Relaxed structures: Cs2InBr5

In Cs2InBr5, a fraction x of the Cs atoms was replaced by Rb. Every composition used one cell of 8 atoms with 2 of these sites, and the atoms and the lattice relaxed.

Cs2InBr5 (P4/mmm), relaxed in vdW-DF3-opt2 (Quantum ESPRESSO):
{"group": "P4/mmm", "cell": {"a": 7.603, "c": 5.48}, "sites": [["Br", "1b", 0, 0, 0.5], ["Br", "4j", 0.2481, 0.2481, 0], ["Cs", "2e", 0, 0.5, 0.5], ["In", "1a", 0, 0, 0]]}

Cs2InBr5 (P4/mmm), relaxed in B3LYP (our DFT code):
{"group": "P4/mmm", "cell": {"a": 8.077, "c": 5.632}, "sites": [["Br", "1b", 0, 0, 0.5], ["Br", "4j", 0.2352, 0.2352, 0], ["Cs", "2e", 0, 0.5, 0.5], ["In", "1a", 0, 0, 0]]}

Cs2InBr5 (P4/mmm), relaxed in PBEsol+D3 (SIESTA):
{"group": "P4/mmm", "cell": {"a": 7.522, "c": 5.479}, "sites": [["Br", "1b", 0, 0, 0.5], ["Br", "4j", 0.2498, 0.2498, 0], ["Cs", "2e", 0, 0.5, 0.5], ["In", "1a", 0, 0, 0]]}

CsRbInBr5 (Pmmm), unstable to distortion according to a learned potential, relaxed in PBEsol (our DFT code):
{"group": "Pmmm", "cell": {"a": 5.421, "b": 7.515, "c": 7.638}, "sites": [["Br", "1b", 0.5, 0, 0], ["Br", "4u", 0, 0.2496, 0.2437], ["Cs", "1d", 0.5, 0, 0.5], ["In", "1a", 0, 0, 0], ["Rb", "1f", 0.5, 0.5, 0]]}

CsRbInBr5 (Pmmm), unstable to distortion according to a learned potential, relaxed in r2SCAN (our DFT code):
{"group": "Pmmm", "cell": {"a": 5.462, "b": 7.618, "c": 7.777}, "sites": [["Br", "1b", 0.5, 0, 0], ["Br", "4u", 0, 0.2475, 0.2402], ["Cs", "1d", 0.5, 0, 0.5], ["In", "1a", 0, 0, 0], ["Rb", "1f", 0.5, 0.5, 0]]}

CsRbInBr5 (Pmmm), unstable to distortion according to a learned potential, relaxed in vdW-DF3-opt2 (Quantum ESPRESSO):
{"group": "Pmmm", "cell": {"a": 5.436, "b": 7.491, "c": 7.607}, "sites": [["Br", "1b", 0.5, 0, 0], ["Br", "4u", 0, 0.2528, 0.2466], ["Cs", "1d", 0.5, 0, 0.5], ["In", "1a", 0, 0, 0], ["Rb", "1f", 0.5, 0.5, 0]]}

CsRbInBr5 (Pmmm), unstable to distortion according to a learned potential, relaxed in B3LYP (our DFT code):
{"group": "Pmmm", "cell": {"a": 5.588, "b": 7.861, "c": 8.088}, "sites": [["Br", "1b", 0.5, 0, 0], ["Br", "4u", 0, 0.2425, 0.2339], ["Cs", "1d", 0.5, 0, 0.5], ["In", "1a", 0, 0, 0], ["Rb", "1f", 0.5, 0.5, 0]]}

CsRbInBr5 (Pmmm), unstable to distortion according to a learned potential, relaxed in PBEsol+D3 (SIESTA):
{"group": "Pmmm", "cell": {"a": 5.434, "b": 7.399, "c": 7.528}, "sites": [["Br", "1b", 0.5, 0, 0], ["Br", "4u", 0, 0.2547, 0.2485], ["Cs", "1d", 0.5, 0, 0.5], ["In", "1a", 0, 0, 0], ["Rb", "1f", 0.5, 0.5, 0]]}

Rb2InBr5 (P4/mmm), unstable to distortion according to a learned potential, relaxed in PBEsol (our DFT code):
{"group": "P4/mmm", "cell": {"a": 7.511, "c": 5.389}, "sites": [["Br", "1b", 0, 0, 0.5], ["Br", "4j", 0.2486, 0.2486, 0], ["In", "1a", 0, 0, 0], ["Rb", "2e", 0, 0.5, 0.5]]}

Rb2InBr5 (P4/mmm), unstable to distortion according to a learned potential, relaxed in r2SCAN (our DFT code):
{"group": "P4/mmm", "cell": {"a": 7.614, "c": 5.421}, "sites": [["Br", "1b", 0, 0, 0.5], ["Br", "4j", 0.2464, 0.2464, 0], ["In", "1a", 0, 0, 0], ["Rb", "2e", 0, 0.5, 0.5]]}

Rb2InBr5 (P4/mmm), unstable to distortion according to a learned potential, relaxed in B3LYP (our DFT code):
{"group": "P4/mmm", "cell": {"a": 7.861, "c": 5.546}, "sites": [["Br", "1b", 0, 0, 0.5], ["Br", "4j", 0.2414, 0.2414, 0], ["In", "1a", 0, 0, 0], ["Rb", "2e", 0, 0.5, 0.5]]}

Rb2InBr5 (P4/mmm), unstable to distortion according to a learned potential, relaxed in PBEsol+D3 (SIESTA):
{"group": "P4/mmm", "cell": {"a": 7.399, "c": 5.392}, "sites": [["Br", "1b", 0, 0, 0.5], ["Br", "4j", 0.2535, 0.2535, 0], ["In", "1a", 0, 0, 0], ["Rb", "2e", 0, 0.5, 0.5]]}
